Relaxed structures: P42/mnm GeO2(101) on Pmc21 AlGaN2(010) [wurtzite (10-10)]

3 cells of GeO2(101) on 4 of AlGaN2(010), with [10-1] along [001]; the film is strained by −3.2% and −4.8% in the plane and +3.0% along its normal. The learned potential PET-MAD placed the film on the substrate, for up to three pairs of terminations. DFT then relaxed up to 6 Å on each side of the interface, with the rest of the substrate held and the rest of the film rigid, and the same atoms of each slab alone.

The interface (32 Al, 32 Ga, 48 Ge, 64 N and 96 O atoms), relaxed in r2SCAN+rVV10:
272
Lattice="0 5.0877 0 -12.5658 0 0 0 0 53.76" pbc="T T F"
N -9.424 1.965 6.637
N -6.283 1.965 6.637
N -3.141 1.965 6.637
N 0 1.965 6.637
Ga -9.425 0.17 6.85
Ga -6.283 0.17 6.85
Ga -3.142 0.17 6.85
Ga 0 0.17 6.85
Al -10.994 2.531 7.399
Al -7.853 2.531 7.399
Al -4.711 2.531 7.399
Al -1.57 2.531 7.399
N -10.995 4.422 7.506
N -7.853 4.422 7.506
N -4.712 4.422 7.506
N -1.57 4.422 7.506
N -10.995 1.895 9.241
N -7.854 1.895 9.241
N -4.713 1.895 9.241
N -1.571 1.895 9.241
Al -10.995 0.012 9.325
Al -7.854 0.012 9.325
Al -4.712 0.012 9.325
Al -1.571 0.012 9.325
Ga -9.425 2.53 10.169
Ga -6.283 2.53 10.169
Ga -3.142 2.53 10.169
Ga -0.001 2.53 10.169
N -9.425 4.499 10.15
N -6.283 4.499 10.15
N -3.142 4.499 10.15
N 0 4.499 10.15
Ga -9.424 0.002 12.008
Ga -6.283 0.002 12.008
Ga -3.142 0.002 12.008
Ga 0 0.002 12.008
N -9.424 1.963 12.037
N -6.283 1.963 12.037
N -3.142 1.963 12.037
N 0 1.963 12.037
Al -10.995 2.544 12.909
Al -7.854 2.544 12.909
Al -4.712 2.544 12.909
Al -1.571 2.544 12.909
N -10.995 4.433 12.947
N -7.854 4.433 12.947
N -4.712 4.433 12.947
N -1.571 4.433 12.947
Al -10.995 0 14.712
Al -7.854 0 14.712
Al -4.712 0 14.712
Al -1.571 0 14.712
N -10.995 1.889 14.675
N -7.854 1.889 14.675
N -4.712 1.889 14.675
N -1.571 1.889 14.675
Ga -9.424 2.546 15.613
Ga -6.283 2.546 15.613
Ga -3.142 2.546 15.613
Ga 0 2.546 15.613
N -9.424 4.507 15.584
N -6.283 4.507 15.584
N -3.142 4.507 15.584
N 0 4.507 15.584
Ga -9.424 0.002 17.443
Ga -6.283 0.002 17.443
Ga -3.142 0.002 17.443
Ga 0 0.002 17.443
N -9.424 1.963 17.472
N -6.283 1.963 17.472
N -3.142 1.963 17.472
N 0 1.963 17.472
Al -10.995 2.544 18.345
Al -7.854 2.544 18.345
Al -4.712 2.544 18.345
Al -1.571 2.544 18.345
N -10.995 4.433 18.382
N -7.854 4.433 18.382
N -4.712 4.433 18.382
N -1.571 4.433 18.382
Al -10.995 0 20.147
Al -7.854 0 20.147
Al -4.712 0 20.147
Al -1.571 0 20.147
N -10.995 1.889 20.11
N -7.854 1.889 20.11
N -4.712 1.889 20.11
N -1.571 1.889 20.11
Ga -9.424 2.546 21.048
Ga -6.283 2.546 21.048
Ga -3.142 2.546 21.048
Ga 0 2.546 21.048
N -9.424 4.507 21.019
N -6.283 4.507 21.019
N -3.142 4.507 21.019
N 0 4.507 21.019
N -3.135 1.948 22.881
N -12.528 1.953 22.897
N -9.451 1.962 22.935
N -6.322 1.958 22.921
Ga -12.506 5.077 22.918
Ga -9.491 5.083 22.927
Ga -6.327 5.08 22.867
Ga -3.106 5.079 22.85
N -4.705 4.429 23.629
Al -1.559 2.54 23.674
Al -4.716 2.561 23.714
Al -11 2.553 23.809
Al -7.878 2.566 23.791
N -1.511 4.414 23.781
N -7.926 4.451 23.802
N -11.011 4.44 24.051
N -1.55 1.821 25.424
Al -4.704 5.052 25.413
N -4.678 1.831 25.487
N -11.05 1.882 25.632
N -7.891 1.88 25.624
Al -7.801 5.084 25.606
Al -1.631 5.056 25.574
N -6.223 4.416 26.035
Al -11.001 0.034 26.071
N -3.202 4.399 26.101
Ga -3.102 2.616 26.196
Ga -0.111 2.637 26.24
Ga -6.213 2.627 26.283
Ga -9.46 2.604 26.42
N -0.183 4.447 26.733
N -9.237 4.488 26.663
O -1.84 2.825 28.122
O -10.865 0.425 28.159
O -2.386 0.387 28.235
O -10.187 2.801 28.242
O -5.975 2.81 28.234
O -6.591 0.361 28.279
Ge -0.988 4.417 28.636
Ge -9.436 4.441 28.686
Ge -5.353 4.367 29.015
Ge -2.939 1.772 29.142
Ge -11.393 1.785 29.151
Ge -7.179 1.77 29.159
O -8.67 0.801 29.641
O -12.329 3.313 29.621
O -8.088 3.342 29.637
O -4.417 0.784 29.732
O -0.239 0.771 29.689
O -3.944 3.303 29.682
O -10.243 4.465 30.632
O -6.037 4.447 30.744
O -1.834 4.454 30.694
O -10.692 1.921 30.781
O -6.498 1.917 30.805
O -2.293 1.925 30.794
Ge -9.428 0.795 31.446
Ge -1.022 0.797 31.448
Ge -11.52 3.429 31.434
Ge -3.101 3.441 31.448
Ge -5.178 0.846 31.479
Ge -7.364 3.404 31.46
O -8.598 2.292 32.198
O -4.373 2.327 32.214
O -0.197 2.311 32.198
O -12.314 4.858 32.221
O -8.147 4.858 32.207
O -3.946 4.863 32.235
O -10.218 0.903 33.175
O -6.03 0.904 33.175
O -1.841 0.907 33.175
O -10.67 3.466 33.156
O -6.5 3.462 33.167
O -2.302 3.458 33.18
Ge -9.401 2.377 33.928
Ge -5.213 2.377 33.928
Ge -1.024 2.377 33.928
Ge -11.496 4.921 33.93
Ge -7.307 4.921 33.93
Ge -3.119 4.921 33.93
O -12.313 1.3 34.691
O -8.124 1.3 34.691
O -3.936 1.3 34.691
O -8.585 3.844 34.69
O -4.396 3.844 34.69
O -0.208 3.844 34.69
O -10.219 2.434 35.648
O -6.03 2.434 35.648
O -1.841 2.434 35.648
O -10.679 4.978 35.649
O -6.491 4.978 35.649
O -2.302 4.978 35.649
Ge -11.496 1.356 36.41
Ge -7.307 1.356 36.41
Ge -3.119 1.356 36.41
Ge -9.401 3.9 36.409
Ge -5.213 3.9 36.409
Ge -1.024 3.9 36.409
O -8.585 0.279 37.17
O -4.396 0.279 37.17
O -0.208 0.279 37.17
O -12.313 2.823 37.171
O -8.124 2.823 37.171
O -3.936 2.823 37.171
O -10.679 1.413 38.129
O -6.491 1.413 38.129
O -2.302 1.413 38.129
O -10.219 3.956 38.129
O -6.03 3.956 38.129
O -1.841 3.956 38.129
Ge -9.401 0.335 38.889
Ge -5.213 0.335 38.889
Ge -1.024 0.335 38.889
Ge -11.496 2.879 38.891
Ge -7.307 2.879 38.891
Ge -3.119 2.879 38.891
O -8.585 1.801 39.65
O -4.396 1.801 39.65
O -0.208 1.801 39.65
O -12.313 4.346 39.651
O -8.124 4.346 39.651
O -3.936 4.346 39.651
O -10.219 0.391 40.609
O -6.03 0.391 40.609
O -1.841 0.391 40.609
O -10.679 2.935 40.609
O -6.491 2.935 40.609
O -2.302 2.935 40.609
Ge -9.401 1.857 41.369
Ge -5.213 1.857 41.369
Ge -1.024 1.857 41.369
Ge -11.496 4.401 41.371
Ge -7.307 4.401 41.371
Ge -3.119 4.401 41.371
O -12.317 0.773 42.138
O -8.128 0.773 42.138
O -3.939 0.773 42.138
O -8.581 3.316 42.138
O -4.392 3.316 42.138
O -0.203 3.316 42.138
O -10.236 1.924 43.076
O -6.047 1.924 43.076
O -1.858 1.924 43.076
O -10.66 4.468 43.076
O -6.471 4.468 43.076
O -2.283 4.468 43.076
Ge -11.458 0.83 43.855
Ge -7.27 0.83 43.855
Ge -3.081 0.83 43.855
Ge -9.438 3.374 43.854
Ge -5.249 3.374 43.854
Ge -1.061 3.374 43.854
O -12.33 2.297 44.558
O -8.141 2.297 44.558
O -3.953 2.297 44.558
O -8.565 4.84 44.557
O -4.376 4.84 44.557
O -0.188 4.84 44.557
O -10.677 0.915 45.61
O -6.489 0.915 45.61
O -2.3 0.915 45.61
O -10.217 3.459 45.61
O -6.028 3.459 45.61
O -1.84 3.459 45.61
Ge -11.692 2.405 46.279
Ge -7.504 2.405 46.279
Ge -3.315 2.405 46.279
Ge -9.203 4.949 46.278
Ge -5.014 4.949 46.278
Ge -0.826 4.949 46.278
O -8.642 1.302 47.147
O -4.453 1.302 47.147
O -0.264 1.302 47.147
O -12.254 3.847 47.145
O -8.066 3.847 47.145
O -3.877 3.847 47.145

The strained slab of P42/mnm GeO2(101) alone (48 Ge and 96 O atoms), relaxed in r2SCAN+rVV10:
144
Lattice="0 5.0877 0 -12.5658 0 0 0 0 32" pbc="T T F"
O -10.796 0.366 6.516
O -6.61 0.363 6.514
O -2.421 0.364 6.515
O -10.216 2.905 6.514
O -6.031 2.907 6.514
O -1.842 2.906 6.516
Ge -11.361 1.811 7.374
Ge -7.173 1.81 7.37
Ge -2.985 1.809 7.371
Ge -9.653 4.353 7.37
Ge -5.465 4.354 7.37
Ge -1.277 4.354 7.371
O -8.643 0.76 8.035
O -4.457 0.764 8.037
O -0.267 0.763 8.036
O -12.373 3.306 8.037
O -8.179 3.308 8.035
O -3.995 3.304 8.036
O -10.724 1.915 9.092
O -6.535 1.918 9.088
O -2.347 1.917 9.089
O -10.291 4.46 9.088
O -6.103 4.459 9.089
O -1.914 4.458 9.091
Ge -9.425 0.842 9.793
Ge -5.238 0.842 9.794
Ge -1.049 0.842 9.794
Ge -11.59 3.386 9.793
Ge -7.401 3.386 9.794
Ge -3.213 3.386 9.794
O -8.628 2.298 10.572
O -4.441 2.297 10.572
O -0.25 2.296 10.572
O -12.386 4.841 10.572
O -8.198 4.84 10.571
O -4.011 4.842 10.572
O -10.284 0.903 11.511
O -6.095 0.902 11.514
O -1.906 0.901 11.514
O -10.733 3.447 11.514
O -6.545 3.447 11.513
O -2.354 3.449 11.513
Ge -9.461 2.363 12.278
Ge -5.273 2.363 12.278
Ge -1.084 2.363 12.278
Ge -11.556 4.907 12.279
Ge -7.367 4.907 12.279
Ge -3.179 4.907 12.279
O -12.373 1.286 13.04
O -8.184 1.286 13.04
O -3.996 1.286 13.04
O -8.645 3.829 13.039
O -4.456 3.829 13.039
O -0.268 3.829 13.039
O -10.279 2.419 13.997
O -6.09 2.419 13.997
O -1.901 2.419 13.997
O -10.739 4.963 13.998
O -6.551 4.963 13.998
O -2.362 4.963 13.998
Ge -11.556 1.341 14.759
Ge -7.367 1.341 14.759
Ge -3.179 1.341 14.759
Ge -9.461 3.885 14.758
Ge -5.273 3.885 14.758
Ge -1.084 3.885 14.758
O -8.645 0.264 15.519
O -4.456 0.264 15.519
O -0.268 0.264 15.519
O -12.373 2.808 15.52
O -8.184 2.808 15.52
O -3.996 2.808 15.52
O -10.739 1.398 16.478
O -6.551 1.398 16.478
O -2.362 1.398 16.478
O -10.279 3.942 16.478
O -6.09 3.942 16.478
O -1.901 3.942 16.478
Ge -9.461 0.32 17.238
Ge -5.273 0.32 17.238
Ge -1.084 0.32 17.238
Ge -11.556 2.864 17.24
Ge -7.367 2.864 17.24
Ge -3.179 2.864 17.24
O -8.645 1.787 17.999
O -4.456 1.787 17.999
O -0.268 1.787 17.999
O -12.373 4.331 18
O -8.184 4.331 18
O -3.996 4.331 18
O -10.279 0.377 18.958
O -6.09 0.377 18.958
O -1.901 0.377 18.958
O -10.739 2.921 18.958
O -6.551 2.921 18.958
O -2.362 2.921 18.958
Ge -9.461 1.843 19.718
Ge -5.273 1.843 19.718
Ge -1.084 1.843 19.718
Ge -11.556 4.387 19.72
Ge -7.367 4.387 19.72
Ge -3.179 4.387 19.72
O -12.377 0.758 20.487
O -8.188 0.758 20.487
O -3.999 0.758 20.487
O -8.64 3.302 20.487
O -4.452 3.302 20.487
O -0.263 3.302 20.487
O -10.296 1.909 21.425
O -6.107 1.909 21.425
O -1.918 1.909 21.425
O -10.72 4.454 21.425
O -6.531 4.454 21.425
O -2.342 4.454 21.425
Ge -11.518 0.816 22.204
Ge -7.33 0.816 22.204
Ge -3.141 0.816 22.204
Ge -9.498 3.359 22.203
Ge -5.309 3.359 22.203
Ge -1.121 3.359 22.203
O -12.39 2.283 22.907
O -8.201 2.283 22.907
O -4.013 2.283 22.907
O -8.625 4.825 22.907
O -4.436 4.825 22.907
O -0.248 4.825 22.907
O -10.737 0.901 23.959
O -6.549 0.901 23.959
O -2.36 0.901 23.959
O -10.277 3.444 23.959
O -6.088 3.444 23.959
O -1.9 3.444 23.959
Ge -11.752 2.391 24.628
Ge -7.564 2.391 24.628
Ge -3.375 2.391 24.628
Ge -9.263 4.934 24.627
Ge -5.074 4.934 24.627
Ge -0.886 4.934 24.627
O -8.701 1.287 25.496
O -4.513 1.287 25.496
O -0.324 1.287 25.496
O -12.314 3.833 25.494
O -8.126 3.833 25.494
O -3.937 3.833 25.494
